Relaxed structures: R-3m Ba2NF(0001) on P2/c GdTaO4(010)

4 cells of Ba2NF(0001) on 2 of GdTaO4(010), with [1-100] along [101]; the film is strained by +1.9% and −2.6% in the plane and +0.4% along its normal. The learned potential PET-MAD placed the film on the substrate, for up to three pairs of terminations. DFT then relaxed up to 6 Å on each side of the interface, with the rest of the substrate held and the rest of the film rigid, and the same atoms of each slab alone.

The interface (32 Ba, 16 F, 16 Gd, 16 N, 64 O and 16 Ta atoms), relaxed in r2SCAN+rVV10:
160
Lattice="-4.522 5.2896 0 -5.7599 -5.2896 0 0 0 61.44" pbc="T T F"
O -6.884 -2.409 6.825
O -8.848 -0.227 6.824
O -3.707 -0.227 6.824
O -6.265 2.881 6.825
Gd -5.607 -3.965 7.78
Gd -4.988 1.325 7.78
Ta -7.869 -1.321 7.93
Ta -2.728 -1.321 7.93
O -4.099 -2.564 8.668
O -6.494 -0.079 8.67
O -1.353 -0.079 8.67
O -3.481 2.725 8.668
O -6.846 -2.709 9.476
O -8.889 0.063 9.476
O -3.748 0.063 9.476
O -6.227 2.581 9.476
Ta -7.557 1.322 10.164
Ta -2.416 1.322 10.164
Gd -5.296 -1.321 10.514
Gd -4.677 3.968 10.514
O -4.219 -3.153 11.345
O -6.375 0.508 11.347
O -1.234 0.508 11.347
O -3.6 2.136 11.345
O -6.685 -2.105 12.239
O -9.048 -0.54 12.239
O -3.907 -0.54 12.239
O -6.066 3.185 12.239
Gd -5.605 -3.967 13.065
Gd -4.986 1.322 13.065
Ta -7.866 -1.322 13.458
Ta -2.725 -1.322 13.458
O -4.059 -2.6 14.176
O -6.532 -0.045 14.176
O -1.391 -0.045 14.176
O -3.44 2.689 14.176
O -6.842 -2.689 14.85
O -8.891 0.045 14.85
O -3.75 0.045 14.85
O -6.223 2.6 14.85
Ta -7.557 1.322 15.568
Ta -2.416 1.322 15.568
Gd -5.296 -1.322 15.961
Gd -4.677 3.967 15.961
O -4.216 -3.185 16.787
O -6.375 0.54 16.787
O -1.234 0.54 16.787
O -3.597 2.105 16.787
O -6.685 -2.105 17.7
O -9.048 -0.54 17.7
O -3.907 -0.54 17.7
O -6.066 3.185 17.7
Gd -5.605 -3.967 18.527
Gd -4.986 1.322 18.527
Ta -7.866 -1.322 18.92
Ta -2.725 -1.322 18.92
O -4.059 -2.6 19.638
O -6.532 -0.045 19.638
O -1.391 -0.045 19.638
O -3.44 2.689 19.638
O -6.842 -2.689 20.311
O -8.891 0.045 20.311
O -3.75 0.045 20.311
O -6.223 2.6 20.311
Ta -7.557 1.322 21.029
Ta -2.416 1.322 21.029
Gd -5.296 -1.322 21.422
Gd -4.677 3.967 21.422
O -4.216 -3.185 22.249
O -6.375 0.54 22.249
O -1.234 0.54 22.249
O -3.597 2.105 22.249
O -6.686 -2.129 23.159
O -9.02 -0.524 23.177
O -3.905 -0.518 23.153
O -6.088 3.176 23.184
Gd -5.605 -3.965 24.001
Gd -4.987 1.32 24.002
Ta -7.842 -1.334 24.372
Ta -2.757 -1.309 24.375
O -4.065 -2.573 25.094
O -6.534 -0.068 25.091
O -1.389 -0.063 25.071
O -3.441 2.71 25.052
O -6.831 -2.755 25.826
O -8.931 0.079 25.822
O -3.755 0.092 25.802
O -6.191 2.582 25.826
Ta -7.56 1.33 26.526
Ta -2.406 1.303 26.595
Gd -4.673 3.973 26.684
Gd -5.295 -1.326 26.971
O -3.432 2.402 27.691
O -3.982 -3.016 27.789
O -1.375 0.271 27.764
O -6.602 0.376 27.752
F -4.063 -0.344 28.568
F -6.479 -2.174 28.718
Ba -5.177 -3.994 30.228
Ba -2.336 -1.391 30.28
Ba -6.012 -0.027 30.395
Ba -3.041 2.509 30.359
N -1.631 0.754 31.716
N -4.451 -1.919 31.768
N -8.151 -0.621 31.914
N -5.261 2.08 31.966
Ba -6.659 -2.282 33.335
Ba -4.615 4.326 33.304
Ba -3.78 0.371 33.352
Ba -7.5 1.681 33.356
F -5.192 -4.098 35.128
F -2.312 -1.453 35.128
F -6.013 -0.13 35.128
F -3.133 2.514 35.128
Ba -4.512 -1.896 36.922
Ba -8.213 -0.574 36.922
Ba -1.632 0.749 36.922
Ba -5.333 2.071 36.922
N -6.694 -2.339 38.426
N -3.814 0.306 38.426
N -7.515 1.628 38.426
N -4.635 4.273 38.426
Ba -5.186 -4.099 39.934
Ba -2.306 -1.454 39.934
Ba -6.007 -0.131 39.934
Ba -3.127 2.513 39.934
F -4.506 -1.894 41.721
F -8.207 -0.571 41.721
F -1.626 0.751 41.721
F -5.327 2.074 41.721
Ba -6.705 -2.337 43.514
Ba -3.825 0.308 43.514
Ba -7.526 1.63 43.514
Ba -4.646 4.275 43.514
N -5.186 -4.102 45.019
N -2.306 -1.457 45.019
N -6.007 -0.135 45.019
N -3.127 2.51 45.019
Ba -4.5 -1.895 46.527
Ba -8.201 -0.572 46.527
Ba -1.62 0.75 46.527
Ba -5.321 2.072 46.527
F -6.7 -2.334 48.314
F -3.82 0.31 48.314
F -7.521 1.633 48.314
F -4.641 4.278 48.314
Ba -5.233 -4.067 50.183
Ba -2.353 -1.422 50.183
Ba -6.012 -0.157 50.22
Ba -3.132 2.488 50.22
N -4.548 -1.898 51.581
N -1.669 0.747 51.581
N -8.247 -0.575 51.781
N -5.367 2.07 51.781
Ba -7.521 1.583 53.186
Ba -4.641 4.228 53.186
Ba -6.747 -2.261 53.294
Ba -3.867 0.383 53.294
F -6.095 -0.102 54.565
F -3.215 2.542 54.565

The strained slab of R-3m Ba2NF(0001) alone (32 Ba, 16 F and 16 N atoms), relaxed in r2SCAN+rVV10:
64
Lattice="-4.522 5.2896 0 -5.7599 -5.2896 0 0 0 40.32" pbc="T T F"
F -6.642 -2.357 7.415
F -3.761 0.289 7.417
Ba -5.999 -0.191 8.675
Ba -3.12 2.456 8.678
Ba -5.215 -4.039 8.768
Ba -2.334 -1.394 8.769
N -4.48 -1.887 10.144
N -1.601 0.759 10.147
N -8.141 -0.572 10.384
N -5.262 2.076 10.387
Ba -6.708 -2.299 11.748
Ba -3.829 0.346 11.748
Ba -7.494 1.618 11.771
Ba -4.614 4.263 11.773
F -5.191 -4.101 13.565
F -2.311 -1.456 13.565
F -6.012 -0.134 13.565
F -3.132 2.511 13.565
Ba -4.511 -1.899 15.358
Ba -8.211 -0.577 15.358
Ba -1.631 0.746 15.358
Ba -5.332 2.068 15.358
N -6.693 -2.342 16.863
N -3.813 0.303 16.863
N -7.514 1.625 16.863
N -4.634 4.27 16.863
Ba -5.185 -4.102 18.371
Ba -2.305 -1.457 18.371
Ba -6.006 -0.135 18.371
Ba -3.126 2.51 18.371
F -4.505 -1.897 20.158
F -8.206 -0.574 20.158
F -1.625 0.748 20.158
F -5.326 2.07 20.158
Ba -6.704 -2.34 21.951
Ba -3.824 0.305 21.951
Ba -7.525 1.627 21.951
Ba -4.645 4.272 21.951
N -5.185 -4.105 23.456
N -2.305 -1.46 23.456
N -6.006 -0.138 23.456
N -3.126 2.507 23.456
Ba -4.499 -1.898 24.964
Ba -8.2 -0.575 24.964
Ba -1.619 0.747 24.964
Ba -5.32 2.069 24.964
F -6.699 -2.338 26.751
F -3.819 0.307 26.751
F -7.52 1.63 26.751
F -4.64 4.274 26.751
Ba -5.232 -4.07 28.619
Ba -2.352 -1.425 28.619
Ba -6.011 -0.16 28.656
Ba -3.131 2.484 28.656
N -4.548 -1.901 30.017
N -1.668 0.744 30.017
N -8.246 -0.578 30.218
N -5.366 2.067 30.218
Ba -7.52 1.58 31.623
Ba -4.64 4.224 31.623
Ba -6.746 -2.265 31.731
Ba -3.866 0.38 31.731
F -6.094 -0.106 33.002
F -3.214 2.539 33.002
